Relaxed structures: amorphous SiO2/HfO2 with an oxide layer of 50% Eu and 50% Ho

Each slab has the added oxide between SiO2 below and HfO2 above. Learned potentials melted, quenched and relaxed it. DFT then relaxed only its middle, for up to 12 steps.

A slab (Eu4Hf24Ho4O108Si24), relaxed in r2SCAN:
164
Lattice="10.5 0 0 0 10.5 0 0 0 30" pbc="T T F"
O 4.485 0.013 5.137
O 4.401 7.62 5.2
O 4.502 2.638 5.683
Si 3.951 9.093 5.736
O 2.312 8.982 5.777
O 3.802 5.15 5.879
Si 5.057 1.201 6.134
O 6.688 1.162 6.299
O 2.048 3.235 6.511
Si 3.596 3.694 6.528
Si 4.222 6.594 6.48
O 0.42 6.954 6.914
Si 1.615 8.083 6.986
O 10.227 4.294 7.137
O 8.996 0.065 7.186
O 5.656 6.439 7.223
O 4.698 9.013 7.2
O 8.428 6.353 7.412
O 2.917 7.122 7.395
Si 7.608 0.792 7.615
Si 0.862 3.185 7.612
O 4.47 0.941 7.651
Si 9.959 5.845 7.653
O 0.477 1.61 7.794
O 0.916 9.347 7.787
Si 10.395 0.1 8.048
O 4.059 3.789 8.075
Si 6.963 6.134 8.115
Si 5.059 10.08 8.347
O 6.933 4.547 8.405
O 8.03 2.126 8.486
O 6.671 10.283 8.514
O 1.39 3.783 9.038
O 10.403 5.94 9.208
Si 7.201 3.229 9.316
O 6.801 6.956 9.473
O 5.754 2.567 9.61
Si 4.41 3.473 9.617
O 10.113 0.061 9.659
O 4.488 9.536 9.734
Si 0.835 4.933 10.022
O 8.727 8.485 10.167
O 3.227 2.74 10.46
O 4.771 4.773 10.533
O 7.957 3.565 10.711
Si 7.745 7.344 10.728
Si 9.114 9.938 10.778
O 2.036 5.663 10.85
O 7.915 0.429 11.106
O 2.579 8.284 11.141
Si 3.701 9.475 11.147
O 2.859 0.336 11.2
O 10.432 4.272 11.242
O 8.609 6.063 11.199
Si 3.466 1.733 11.714
Si 8.808 4.553 11.667
Si 2.583 6.865 11.875
O 6.874 7.796 11.967
Si 4.721 5.031 12.142
O 4.953 1.793 12.206
O 4.195 6.633 12.226
O 9.735 9.539 12.246
O 4.705 9.392 12.414
Eu 6.643 0.655 12.791
Ho 1.479 4.177 12.937
O 6.141 5.031 12.854
O 2.439 2.058 12.97
O 3.611 4.266 12.996
O 1.74 6.59 13.203
O 8.708 4.344 13.252
Hf 5.689 7.905 13.52
O 1.294 10.212 13.499
Si 10.352 9.425 13.715
O 0.16 2.376 13.807
Si 1.34 1.283 13.907
O 6.784 9.384 14.184
O 10.109 7.965 14.417
O 7.037 2.266 14.574
Hf 7.087 4.536 14.577
O 6.741 6.691 14.937
O 9.704 10.353 14.921
O 1.48 4.533 14.963
O 4.33 8.044 15.169
Ho 1.379 6.874 15.399
O 1.825 1.346 15.485
O 4.822 1.25 15.622
Ho 8.187 8.725 15.698
O 5.389 4.44 15.786
Si 6.42 1.451 15.879
Eu 3.342 3.414 15.903
Eu 10.32 3.373 15.885
O 1.707 9.007 16.021
O 8.447 4.659 16.061
Eu 3.728 9.893 16.323
O 7.181 0.129 16.501
Ho 5.035 6.436 16.463
Hf 0.502 0.004 16.647
O 2.98 5.705 16.848
O 0.138 5.71 17.047
O 6.726 2.433 17.138
O 9.736 1.561 17.215
O 9.722 9.201 17.353
O 1.553 3.416 17.533
O 7.987 7.299 17.717
Hf 8.796 5.489 17.922
O 4.012 2.851 18.002
O 2.024 0.322 18.082
Hf 8.093 1.478 18.412
O 5.702 5.805 18.42
Hf 5.812 3.642 18.536
Hf 1.677 5.516 18.457
O 4.351 9.322 18.462
O 1.934 7.502 18.561
O 7.898 3.905 18.656
Hf 2.288 2.223 19.028
Hf 8.977 8.506 19.027
O 7.717 10.057 19.228
Hf 2.339 9.139 19.538
O 6.081 1.743 19.619
O 9.956 6.079 19.584
O 9.146 1.972 19.93
O 3.23 5.421 19.892
Hf 5.549 10.159 19.94
O 1.155 3.811 20.015
O 0.221 9.182 19.971
Hf 5 6.273 20.205
O 5.636 4.266 20.405
O 1.255 1.159 20.533
O 3.514 2.635 20.622
O 6.03 8.333 20.625
O 3.642 10.466 20.706
O 8.773 7.882 20.984
O 3.038 7.945 21.075
Hf 10.365 2.571 21.29
Hf 5.293 2.563 21.645
Hf 2.571 4.277 21.584
Hf 10.01 6.152 21.719
O 6.066 0.532 21.903
O 5.988 6.259 21.92
Hf 9.908 9.563 21.863
O 1.521 5.903 22.047
Hf 2.424 0.812 22.282
O 9.614 4.237 22.329
O 9.573 1.069 22.425
Hf 7.287 7.855 22.364
O 1.672 2.74 22.455
O 7.094 2.943 22.62
O 4.306 4.364 22.557
O 1.139 9.867 22.586
O 0.052 7.778 22.834
Hf 2.144 7.936 22.838
O 8.229 9.534 22.981
O 4.141 1.554 23.106
O 8.35 6.277 23.07
Hf 7.862 1.193 23.541
O 3.261 9.668 23.538
Hf 5.18 10.119 23.52
Hf 4.948 6.077 23.58
O 5.746 8.148 23.69
Hf 7.987 4.32 23.755
O 3.194 6.808 24.082
O 6.332 5.078 24.554
O 6.42 0.5 24.71
O 8.585 2.664 24.659

A slab (Eu4Hf24Ho4O108Si24), relaxed in r2SCAN:
164
Lattice="10.5 0 0 0 10.5 0 0 0 29" pbc="T T F"
O 0.985 2.749 5.216
O 1.237 5.369 5.342
O 4.037 5.784 5.414
O 2.121 0.061 5.59
O 10.129 0.573 5.59
O 2.299 7.861 5.567
O 9.185 4.072 5.798
Si 1.067 1.28 5.925
Si 0.334 4.105 5.913
O 6.572 4.59 5.901
Si 2.515 6.272 5.891
O 8.583 8.67 5.895
O 7.373 2.01 5.978
O 6.233 7.219 5.962
Si 5.492 5.781 6.228
Si 7.741 3.559 6.429
O 6.373 9.893 6.435
Si 1.964 9.177 6.465
Si 9.562 9.841 6.503
Si 7.108 8.425 6.594
Si 7.122 0.737 6.993
O 0.416 9.106 7.015
O 8.574 0.166 7.52
O 1.441 1.63 7.494
O 0.587 4.054 7.514
O 2.531 6.176 7.508
O 5.068 5.57 7.788
O 2.905 9.26 7.791
O 7.752 3.458 8.085
O 3.155 3.699 8.058
O 6.284 1.317 8.249
Si 1.657 3.068 8.23
O 7.347 8.009 8.153
Si 3.575 5.255 8.342
Si 6.867 2.545 9.15
Si 2.7 9.462 9.382
Si 8.012 7.538 9.575
O 2.079 0.398 9.772
O 1.484 2.918 9.809
O 9.492 8.205 9.756
O 3.508 5.719 9.852
O 8.246 5.922 9.881
O 1.697 8.298 9.909
O 5.841 3.403 10.089
O 0.327 5.986 10.097
O 4.17 9.52 10.063
O 7.694 1.736 10.285
O 10.185 1.05 10.399
O 9.459 3.577 10.372
Si 0.356 7.604 10.459
Si 1.236 1.489 10.566
Si 9.508 5.165 10.618
O 7.065 7.961 10.816
Si 9.089 2.096 10.957
O 4.771 1.421 11.374
Si 3.772 5.678 11.423
Si 4.353 10.335 11.493
Si 5.235 2.962 11.577
O 4.022 4.089 11.804
O 4.903 6.763 11.796
O 1.443 1.944 12.1
O 0.229 7.763 12.079
Si 6.012 7.937 12.055
O 2.403 6.028 12.201
O 5.499 9.453 12.245
O 9.612 5.219 12.252
O 2.986 10.261 12.266
O 9.065 2.006 12.566
O 6.136 3.118 12.908
Eu 1.369 4.021 12.971
O 6.748 7.517 13.437
Ho 8.673 6.605 13.541
Hf 1.457 7.21 13.642
Ho 2.129 0.771 13.872
Si 9.429 1.942 14.139
O 2.163 8.88 14.255
O 2.49 2.906 14.468
O 10.322 0.636 14.562
O 10.223 3.345 14.554
O 1.937 5.531 14.725
O 10.273 7.364 14.687
Hf 6.324 3.467 14.896
O 7.792 5.121 14.868
O 8.087 2.177 15.024
O 4.993 5.021 15.065
O 3.515 0.192 15.413
Eu 5.952 6.968 15.7
Si 3.015 9.192 15.687
Hf 3.263 4.232 15.776
O 4.87 2.609 15.855
O 4.128 8.069 15.856
Ho 9.893 9.167 15.948
Hf 9.017 4.059 16.135
O 7.94 8.007 16.249
O 1.714 9.005 16.683
O 7.264 3.499 16.943
O 2.868 3.012 17.401
O 9.705 5.407 17.48
O 2.957 5.462 17.462
O 9.64 0.206 17.591
O 6.399 0.744 17.646
Hf 4.574 1.667 17.641
O 9.774 2.859 17.559
O 6.547 6.114 17.749
O 3.022 0.477 17.848
Eu 1.134 1.614 17.831
O 10.119 8.036 17.761
Hf 8.384 6.978 18.014
Ho 1.608 7.12 17.973
Hf 8.116 1.677 18.147
O 4.231 8.438 18.823
O 4.931 3.245 18.852
Hf 3.004 4.355 19.161
Hf 6.396 4.638 19.213
Eu 6.181 9.475 19.189
Hf 9.974 4.283 19.324
O 8.187 8.434 19.32
Hf 9.972 9.52 19.326
O 1.193 3.245 19.361
O 8.083 3.239 19.429
Hf 2.935 9.733 19.382
O 1.297 8.52 19.538
O 1.153 5.705 19.641
O 1.016 0.489 19.719
O 8.276 0.516 19.745
O 8.278 5.734 19.716
O 4.617 0.536 19.774
O 4.649 5.551 19.793
O 2.912 4.57 21.386
O 6.421 4.575 21.382
O 9.918 4.575 21.389
O 2.914 9.819 21.385
O 6.423 9.822 21.382
O 9.924 9.821 21.378
O 2.916 1.843 21.584
O 6.419 1.846 21.575
O 9.917 1.849 21.576
O 2.926 7.096 21.581
O 6.426 7.098 21.573
O 9.929 7.096 21.581
Hf 1.165 0.728 21.867
Hf 4.669 0.731 21.87
Hf 8.171 0.731 21.863
Hf 1.175 5.979 21.875
Hf 4.675 5.982 21.868
Hf 8.175 5.982 21.869
Hf 2.917 3.314 22.97
Hf 6.42 3.316 22.964
Hf 9.918 3.315 22.97
Hf 2.927 8.564 22.97
Hf 6.428 8.564 22.965
Hf 9.928 8.567 22.965
O 1.169 4.604 23.346
O 4.668 4.606 23.336
O 8.166 4.607 23.342
O 1.17 9.853 23.339
O 4.672 9.855 23.338
O 8.179 9.855 23.333
O 1.163 2.162 23.396
O 4.671 2.166 23.395
O 8.167 2.165 23.392
O 1.18 7.411 23.402
O 4.681 7.414 23.396
O 8.175 7.415 23.394

A slab (Eu4Hf24Ho4O108Si24), relaxed in r2SCAN:
164
Lattice="10.5 0 0 0 10.5 0 0 0 29" pbc="T T F"
O 5.09 1.649 5.236
O 3.092 10.142 5.219
O 2.459 2.173 5.252
O 7.808 2.2 5.501
O 2.63 7.328 5.526
Si 3.602 1.123 5.721
O 10.441 2.784 5.816
O 6.095 4.151 5.763
O 2.141 4.635 5.909
O 9.418 0.23 5.979
Si 6.279 2.517 5.953
O 0.182 6.115 5.971
Si 1.507 3.139 6.148
Si 3.26 8.761 6.069
Si 9.194 1.832 6.278
Si 1.749 6.162 6.302
O 4.846 8.746 6.292
O 8.343 5.433 6.408
O 9.32 8.074 6.536
O 6.265 6.781 6.708
Si 6.777 5.261 6.753
O 7.219 9.412 6.831
Si 9.443 6.507 6.907
Si 8.832 9.543 6.932
Si 6.088 8.315 7.199
O 3.617 1.126 7.352
O 2.619 8.9 7.547
O 6.202 2.205 7.552
O 1.699 2.822 7.743
O 8.988 1.961 7.902
O 1.749 6.509 7.909
O 6.53 4.688 8.253
Si 3.077 2.262 8.379
O 9.324 9.931 8.431
O 4.138 3.494 8.479
O 9.465 6.393 8.539
Si 5.746 3.326 8.63
Si 2.61 7.685 8.621
O 5.972 8.357 8.831
O 3.969 6.852 8.935
Si 8.877 0.852 9.13
O 7.406 0.85 9.862
O 2.92 1.69 9.863
Si 5.21 7.351 9.859
O 1.967 8.264 9.921
Si 9.315 6.35 10.138
O 6.216 3.337 10.183
O 9.861 1.082 10.402
O 6.034 6.082 10.392
O 8.446 4.96 10.549
O 8.459 7.647 10.625
Si 6.809 4.742 10.807
O 0.126 6.183 11.07
O 4.731 8.14 11.187
Si 6.964 0.632 11.432
Si 2.382 1.788 11.395
O 5.448 0.102 11.625
O 1.58 0.318 11.575
O 1.249 2.942 11.566
Si 10.466 0.372 11.738
O 10.217 9.209 11.781
Eu 1.78 8.22 11.951
Si 8.71 8.524 11.971
O 7.83 9.87 11.976
Ho 10.337 4.304 12.176
O 7.255 1.911 12.379
O 6.658 4.532 12.387
Si 4.914 9.264 12.381
O 3.42 1.893 12.584
O 3.425 9.347 13.032
O 10.027 0.937 13.145
Si 7.197 3.279 13.292
O 8.645 7.67 13.302
O 2.596 6.731 13.464
O 8.764 3.683 13.624
O 5.779 8.716 13.652
O 0.696 5.02 14.102
Si 2.211 5.504 14.446
O 6.226 3.199 14.544
O 3.246 4.269 14.463
Eu 2.682 2.066 14.623
Eu 3.904 8.011 14.899
Ho 7.347 7.715 15.001
Eu 9.452 0.912 15.262
O 0.656 2.385 15.476
O 5.463 6.52 15.457
Ho 9.717 4.229 15.626
Ho 5.124 4.41 15.809
O 2.408 6.209 15.945
O 8.22 9.546 15.975
O 8.377 2.595 16.105
O 8.329 6.017 16.07
O 3.124 9.611 16.208
O 3.771 2.606 16.502
O 9.452 0.802 17.719
O 6.579 4.202 17.764
O 1.315 4.346 17.815
O 6.679 7.958 17.791
O 6.835 0.866 17.942
O 9.176 4.365 17.889
O 1.302 7.921 17.888
Hf 8.11 2.531 18.042
Hf 8.033 6.14 18.023
Hf 2.406 6.16 17.966
O 9.15 7.827 17.956
Hf 8.136 9.62 17.963
O 1.838 0.898 18.066
Hf 2.698 2.792 18.108
Hf 2.674 9.458 18.062
O 3.873 4.761 18.313
O 3.811 7.538 18.429
O 4.371 9.876 19.089
O 4.303 2.433 19.31
Hf 0.223 0.846 19.386
Hf 5.471 4.222 19.401
Hf 0.038 4.344 19.449
Hf 5.503 8.034 19.354
Hf 5.596 0.884 19.471
Hf 0.008 7.886 19.456
O 9.513 2.541 19.57
O 9.502 9.676 19.593
O 6.431 6.115 19.734
O 9.394 6.081 19.667
O 1.478 6.097 19.836
O 1.502 2.712 19.905
O 6.792 2.656 19.897
O 1.499 9.587 19.904
O 6.779 9.611 19.899
O 0.326 0.883 21.526
O 5.575 0.878 21.538
O 0.321 4.379 21.526
O 5.571 4.373 21.54
O 0.323 7.881 21.528
O 5.572 7.869 21.539
O 2.855 0.878 21.722
O 8.104 0.876 21.732
O 2.851 4.382 21.724
O 8.098 4.373 21.74
O 2.853 7.88 21.724
O 8.101 7.875 21.735
Hf 1.738 2.629 22.005
Hf 6.987 2.623 22.026
Hf 1.736 6.13 22.008
Hf 6.987 6.124 22.026
Hf 1.738 9.63 22.008
Hf 6.99 9.625 22.022
Hf 4.321 0.876 23.119
Hf 9.579 0.877 23.117
Hf 4.32 4.377 23.12
Hf 9.578 4.374 23.118
Hf 4.32 7.877 23.12
Hf 9.577 7.876 23.118
O 0.374 2.629 23.484
O 3.174 2.629 23.535
O 5.617 2.623 23.499
O 0.373 6.128 23.485
O 3.174 6.131 23.539
O 5.617 6.122 23.499
O 8.432 6.128 23.548
O 0.372 9.632 23.483
O 3.173 9.628 23.542
O 5.616 9.626 23.489
O 8.431 9.628 23.548
O 8.431 2.623 23.552

A slab (Eu4Hf24Ho4O108Si24), relaxed in r2SCAN:
164
Lattice="10.5 0 0 0 10.5 0 0 0 29" pbc="T T F"
O 4.387 8.602 5.117
O 2.157 7.042 5.257
O 7.006 9.18 5.282
O 1.742 9.541 5.335
O 4.971 0.527 5.527
O 9.665 8.575 5.544
Si 2.89 8.423 5.692
Si 5.517 9.542 5.834
O 10.315 5.756 5.936
O 5.868 2.868 5.971
O 2.182 4.626 5.996
O 7.888 6.806 6.04
O 10.125 0.453 6.064
O 8.047 4.34 6.141
Si 8.16 8.385 6.116
Si 1.388 6 6.234
Si 0.329 9.527 6.154
O 3.144 2.26 6.28
Si 4.702 1.822 6.438
O 0.4 2.81 6.455
Si 8.85 5.644 6.605
Si 1.938 3.24 6.759
Si 7.188 3.207 6.863
Si 9.874 1.693 7.036
O 8.286 2.009 7.019
O 3.113 8.473 7.309
O 5.635 9.435 7.447
O 8.072 8.752 7.71
O 0.643 9.047 7.692
O 1.496 6.551 7.766
O 4.987 1.571 8.031
O 8.966 5.626 8.229
Si 1.843 8.073 8.233
O 1.97 3.516 8.344
O 6.578 3.609 8.333
O 10.328 1.296 8.521
Si 6.776 9.222 8.574
Si 5.48 2.665 9.146
O 7.281 0.074 9.367
Si 2.592 3.095 9.746
Si 0.698 0.986 9.82
O 2.272 1.474 9.751
O 4.174 3.468 9.751
Si 8.92 5.227 9.784
O 2.232 8.198 9.805
O 6.427 8.162 9.752
O 9.767 3.839 9.964
O 0.475 9.958 10.191
O 9.917 6.37 10.399
O 6.003 1.948 10.502
O 7.572 5.183 10.638
Si 6.973 0.681 10.853
O 1.72 3.878 10.902
Si 1.523 9.055 11.014
O 0.222 1.75 11.165
Si 0.174 3.37 11.223
Si 6.722 8.309 11.365
O 8.156 1.357 11.727
O 8.33 8.067 11.7
O 6.41 9.9 11.697
Si 9.689 7.179 11.751
O 0.603 8.026 11.886
O 2.33 9.839 12.132
O 5.803 7.293 12.214
O 9.722 3.616 12.547
Ho 6.435 4.987 12.461
Si 8.624 2.316 12.961
O 9.899 6.327 13.1
O 1.665 2.831 13.369
O 7.374 3.195 13.512
Ho 1.613 0.774 13.649
Eu 1.726 6.713 13.662
O 9.717 1.562 13.912
O 3.767 1.339 14.059
O 4.834 4.84 14.051
O 7.278 6.023 14.127
Ho 5.452 7.522 14.458
O 7.435 8.759 14.569
Hf 0.116 3.371 14.775
Eu 3.277 3.482 14.816
O 1.378 4.942 14.894
Eu 8.996 7.309 14.928
O 3.281 7.559 14.971
O 0.667 8.078 14.985
Si 4.152 0.508 15.391
O 5.26 9.838 15.362
Ho 7.04 4.565 15.636
O 2.659 10.335 15.696
O 1.294 2.267 15.858
O 8.91 3.444 15.895
Hf 7.199 9.819 16.197
O 7.867 1.09 16.45
Hf 2.07 8.568 16.351
O 4.591 1.68 16.455
O 5.666 6.69 16.457
O 8.486 5.95 16.661
O 8.524 8.441 17.074
O 0.669 9.116 17.622
Hf 8.566 2.443 17.763
O 6.654 3.776 17.803
Si 8.503 7.017 17.889
O 3.451 8.477 17.934
O 6.244 9.305 17.895
Eu 1.402 2.257 18.094
O 3.441 3.455 18.05
O 10.238 3.735 18.077
Hf 5.244 7.52 18.154
Hf 5.155 2.294 18.33
O 9.854 1.1 18.482
O 7.147 6.721 18.804
O 7.04 1.498 18.948
O 9.673 6.72 18.945
O 1.747 5.842 18.98
O 1.768 0.516 19.324
O 4.614 0.685 19.299
O 4.817 5.949 19.321
Hf 10.483 9.824 19.298
Hf 10.487 4.999 19.543
Hf 3.196 4.755 19.582
Hf 6.691 4.856 19.597
Hf 3.195 9.696 19.621
Hf 6.683 10.173 19.652
O 8.499 9.309 19.939
O 8.463 3.965 19.962
O 5.143 3.518 20.061
O 1.536 3.558 20.115
O 5.099 8.751 20.098
O 1.524 8.68 20.165
O 3.278 4.801 21.713
O 6.78 4.798 21.712
O 10.277 4.801 21.712
O 3.285 10.047 21.708
O 6.779 10.05 21.711
O 10.286 10.052 21.708
O 3.281 2.273 21.899
O 6.776 2.273 21.904
O 10.278 2.276 21.906
O 3.279 7.522 21.909
O 6.783 7.52 21.901
O 10.275 7.524 21.907
Hf 1.529 3.391 22.192
Hf 5.028 3.393 22.194
Hf 8.527 3.39 22.194
Hf 1.528 8.638 22.191
Hf 5.031 8.638 22.193
Hf 8.528 8.64 22.192
Hf 3.281 0.803 23.29
Hf 6.777 0.805 23.294
Hf 10.28 0.803 23.292
Hf 3.276 6.052 23.299
Hf 6.779 6.054 23.296
Hf 10.274 6.053 23.297
O 1.533 1.949 23.715
O 5.026 1.954 23.722
O 8.527 1.953 23.721
O 1.526 4.757 23.668
O 5.025 4.76 23.669
O 8.526 4.76 23.667
O 1.522 7.199 23.721
O 5.031 7.201 23.72
O 8.524 7.205 23.727
O 1.533 10.007 23.663
O 5.032 10.01 23.665
O 8.533 10.013 23.66

A slab (Eu4Hf24Ho4O108Si24), relaxed in r2SCAN:
164
Lattice="10.5 0 0 0 10.5 0 0 0 29" pbc="T T F"
O 1.002 2.716 5.13
O 2.104 0.169 5.192
O 9.487 4.816 5.247
O 2.278 7.878 5.151
O 1.642 5.239 5.258
O 3.65 2.209 5.395
O 10.461 9.365 5.454
Si 2.14 1.703 5.744
Si 0.465 4.179 5.672
Si 1.547 9.244 5.733
O 4.192 6.049 5.837
O 9.032 7.354 5.838
O 7.857 9.764 5.8
O 6.905 5.936 5.895
Si 2.596 6.413 5.856
O 5.622 3.816 5.994
Si 8.516 5.862 6.108
O 6.033 1.217 6.167
Si 4.952 2.414 6.342
Si 9.152 8.893 6.266
Si 5.515 5.344 6.51
Si 6.982 0.121 6.869
O 0.287 3.91 7.262
O 1.738 9.137 7.337
O 2.01 1.713 7.381
O 2.138 6.531 7.411
O 8.753 5.523 7.672
O 6.092 9.52 7.699
O 8.085 0.843 7.852
O 4.447 2.524 7.893
O 9.304 9.105 7.901
O 5.449 5.414 8.145
Si 2.284 7.912 8.234
O 3.814 0.083 8.26
Si 3.244 1.565 8.423
Si 9.769 4.477 8.362
O 3.886 8.082 8.482
Si 4.805 9.402 8.67
Si 9.104 10.447 8.803
O 8.886 3.346 9.204
O 10.472 0.666 9.269
O 0.079 5.305 9.49
O 1.411 7.659 9.552
Si 5.569 5.439 9.743
O 2.475 1.833 9.811
O 8.203 10.026 10.091
O 5.485 9.799 10.153
O 6.834 4.522 10.264
O 4.227 4.671 10.32
O 5.728 6.904 10.323
Si 1.11 1.087 10.405
O 6.895 1.766 10.395
Si 7.77 3.175 10.405
Si 0.739 6.456 10.416
Si 6.857 0.149 10.728
O 1.728 10.171 10.938
O 1.951 5.7 11.253
O 10.196 7.038 11.485
O 0.494 1.963 11.558
Si 3.365 5.031 11.614
O 8.321 3.391 11.921
Ho 5.235 8.154 11.975
O 2.956 8.084 12.099
Si 2.41 9.566 12.25
Ho 8.413 5.728 12.299
O 6.754 10.225 12.271
O 4.306 5.943 12.689
O 3.727 10.448 12.731
O 3.129 3.898 12.808
O 6.924 7.264 12.934
O 10.271 5.006 13.127
Ho 10.152 2.887 13.255
O 1.327 9.525 13.498
Eu 0.916 6.833 13.57
Si 3.653 4.98 13.983
O 8.339 1.427 14.233
O 7.598 5.018 14.198
Eu 6.602 3.057 14.31
O 8.842 9.06 14.317
Hf 7.294 10.227 14.287
Si 4.343 10.422 14.268
O 5.287 9.054 14.37
O 5.472 1.055 14.468
O 2.512 5.815 14.666
O 0.498 1.247 14.806
Eu 6.259 6.564 14.845
O 4.923 4.577 14.866
Si 1.386 10.42 14.888
O 3.01 0.082 15.207
O 10.182 6.874 15.432
O 9.913 3.489 15.463
Hf 9.292 8.439 16.129
O 0.794 9.463 16.061
Hf 9.279 1.871 16.193
O 7.337 2.617 16.267
O 7.582 10.021 16.443
O 7.701 7.069 16.535
Eu 9.7 5.167 16.862
O 10.404 0.866 17.642
O 1.08 4.927 17.741
O 10.252 8.304 17.969
O 5.359 1.233 18.124
O 9.12 3.002 18.096
O 5.419 8.251 18.061
Hf 1.26 9.808 18.143
O 6.033 4.94 18.159
Ho 6.945 2.841 18.316
Hf 6.582 10.071 18.298
Hf 6.926 6.817 18.426
O 2.638 8.522 18.578
O 2.515 0.728 18.769
O 8.702 6.194 18.967
O 7.91 0.905 19.065
O 7.777 8.615 19.097
Hf 9.823 1.527 19.415
O 3.257 3.428 19.421
Hf 1.593 4.779 19.534
Hf 4.061 1.435 19.637
O 3.274 6.108 19.597
Hf 4.136 8.084 19.649
Hf 4.749 4.769 19.71
Hf 9.589 7.876 19.74
O 0.138 9.99 19.957
O 5.095 9.988 20.044
O 5.641 2.97 20.149
O 0.486 3.051 20.118
O 5.712 6.613 20.136
O 0.529 6.495 20.175
O 2.031 1.261 21.745
O 7.278 1.257 21.733
O 7.281 4.764 21.736
O 2.031 8.254 21.745
O 7.279 8.256 21.74
O 2.034 4.759 21.752
O 4.751 1.25 21.933
O 10.007 1.26 21.935
O 4.757 4.753 21.942
O 10.008 4.756 21.939
O 4.755 8.25 21.939
O 10.006 8.257 21.933
Hf 0.625 3.008 22.234
Hf 5.868 3.002 22.217
Hf 0.625 6.507 22.23
Hf 5.874 6.503 22.227
Hf 0.623 10.007 22.225
Hf 5.869 10.002 22.222
Hf 3.287 1.249 23.33
Hf 8.534 1.256 23.319
Hf 3.29 4.75 23.335
Hf 8.535 4.756 23.322
Hf 3.287 8.248 23.331
Hf 8.537 8.257 23.322
O 1.995 3.001 23.709
O 7.243 3.009 23.685
O 1.995 6.508 23.707
O 7.245 6.508 23.701
O 9.684 6.508 23.748
O 1.995 10.006 23.696
O 7.243 10.012 23.691
O 9.684 10.007 23.748
O 4.439 2.996 23.752
O 9.683 3.005 23.755
O 4.439 6.498 23.758
O 4.438 9.999 23.755

A slab (Eu4Hf24Ho4O108Si24), relaxed in r2SCAN:
164
Lattice="10.5 0 0 0 10.5 0 0 0 29" pbc="T T F"
O 3.56 4.599 5.079
O 1.228 3.155 5.282
O 6.222 5.467 5.333
O 5.62 2.829 5.405
O 1.014 5.761 5.432
O 0.452 0.403 5.676
Si 5.069 4.354 5.725
Si 2.032 4.522 5.731
O 8.871 6.285 5.747
O 6.392 0.08 5.79
O 6.923 8.059 5.854
O 0.21 8.219 5.937
Si 7.275 6.494 6.088
Si 0.953 1.858 6.243
Si 10.4 6.647 6.233
Si 6.131 1.59 6.357
Si 10.399 9.663 6.609
Si 7.186 9.444 6.669
O 8.786 9.761 6.779
O 2.431 1.623 6.852
O 7.603 1.926 6.916
O 10.278 2.245 7.297
O 4.848 4.446 7.332
O 2.263 4.556 7.343
O 5.017 1.381 7.51
O 8.531 4.134 7.672
O 7.056 6.276 7.679
Si 8.781 2.547 7.804
O 0.083 6.417 7.843
Si 3.51 1.493 8.044
O 0.661 9.747 8.055
O 6.623 9.384 8.204
Si 3.548 4.322 8.301
Si 7.683 5.137 8.61
O 3.064 0.186 8.854
O 3.448 2.837 8.949
O 0.369 4.074 9.142
Si 10.43 5.671 9.293
Si 1.5 10.357 9.337
O 8.92 2.212 9.445
O 3.752 5.428 9.437
O 8.833 5.758 9.587
O 0.912 1.382 9.69
O 6.686 4.453 9.658
Si 6.632 9.464 9.825
Si 0.084 2.72 9.962
O 6.88 0.567 10.144
O 5.126 9.083 10.387
O 0.631 6.223 10.632
O 7.701 8.551 10.564
O 1.318 9.365 10.566
Si 7.96 1.51 10.853
Si 3.928 5.414 11.034
Si 6.796 4.361 11.305
O 3.77 7.015 11.434
O 7.199 2.794 11.507
O 10.345 3.126 11.467
O 2.78 4.443 11.597
O 9.12 0.858 11.69
O 5.304 4.881 11.695
Si 4.583 8.441 11.761
Eu 1.4 7.724 11.976
O 7.804 5.307 12.154
O 2.399 1.197 12.538
Ho 7.907 7.73 12.491
O 3.33 9.217 12.49
O 5.746 8.307 12.85
Eu 9.949 4.828 12.944
Eu 0.249 1.518 13.094
Si 2.607 4.172 13.206
O 10.016 7.136 13.209
Si 3.086 0.082 13.43
O 1.179 3.566 13.595
O 2.478 5.825 13.591
O 8.28 9.381 13.909
O 9.166 2.927 13.969
O 3.78 3.479 13.978
O 4.427 0.305 14.339
O 1.836 10.184 14.511
O 6.348 3.515 14.607
Ho 6.31 9.447 14.795
O 7.161 7.25 14.868
O 2.873 7.9 15.012
Si 2.519 6.305 15.175
Ho 6.03 5.519 15.397
Ho 9.238 8.07 15.382
Eu 4.7 2.347 15.515
Hf 7.978 2.771 15.455
O 7.054 0.924 15.574
O 1.046 5.877 15.709
Si 2.009 9.091 15.753
O 3.8 5.608 15.892
O 7.973 4.725 16.189
O 0.62 8.52 16.204
O 8.786 9.435 17.092
O 2.767 9.59 17.098
O 8.789 1.997 17.242
O 5.798 9.466 17.213
O 3.106 1.821 17.273
O 5.398 4.046 17.272
O 9.351 6.935 17.486
O 5.771 1.502 17.647
O 6.018 6.54 17.577
Hf 7.531 0.34 17.659
Hf 0.697 5.879 17.706
O 2.491 6.953 17.719
Hf 4.23 0.197 17.939
O 2.091 4.431 18.019
Hf 4.004 5.468 18.017
Hf 7.899 5.551 18.023
O 9.807 4.535 18.325
Hf 2.476 2.73 18.976
Hf 5.785 2.95 19.048
Hf 5.904 8.103 18.995
Hf 9.332 8.445 18.96
Hf 9.276 2.767 19.054
Hf 2.228 8.381 19.105
O 0.558 9.418 19.082
O 7.489 4.026 19.206
O 7.506 9.41 19.237
O 4.126 9.278 19.313
O 0.623 1.995 19.416
O 4.107 4.015 19.433
O 7.634 1.518 19.492
O 4.291 6.771 19.545
O 0.626 6.902 19.498
O 7.676 6.913 19.541
O 4.103 1.474 19.575
O 2.371 2.77 21.165
O 5.873 2.774 21.162
O 9.365 2.777 21.166
O 2.387 8.02 21.158
O 5.88 8.023 21.158
O 9.373 8.024 21.164
O 2.376 0.244 21.354
O 5.88 0.248 21.353
O 9.378 0.247 21.356
O 2.379 5.492 21.357
O 5.879 5.495 21.36
O 9.379 5.498 21.368
Hf 0.627 1.36 21.647
Hf 4.127 1.362 21.642
Hf 7.627 1.366 21.645
Hf 0.631 6.608 21.647
Hf 4.131 6.611 21.644
Hf 7.628 6.614 21.65
Hf 2.381 9.273 22.743
Hf 5.88 9.276 22.742
Hf 9.379 9.277 22.748
Hf 2.377 4.024 22.75
Hf 5.876 4.024 22.75
Hf 9.375 4.025 22.754
O 0.621 2.728 23.12
O 4.126 2.731 23.117
O 7.62 2.732 23.123
O 0.636 7.979 23.114
O 4.135 7.981 23.116
O 7.625 7.983 23.122
O 0.631 5.17 23.18
O 4.125 5.174 23.175
O 7.626 5.175 23.18
O 0.629 10.42 23.173
O 4.128 10.424 23.168
O 7.63 10.426 23.17
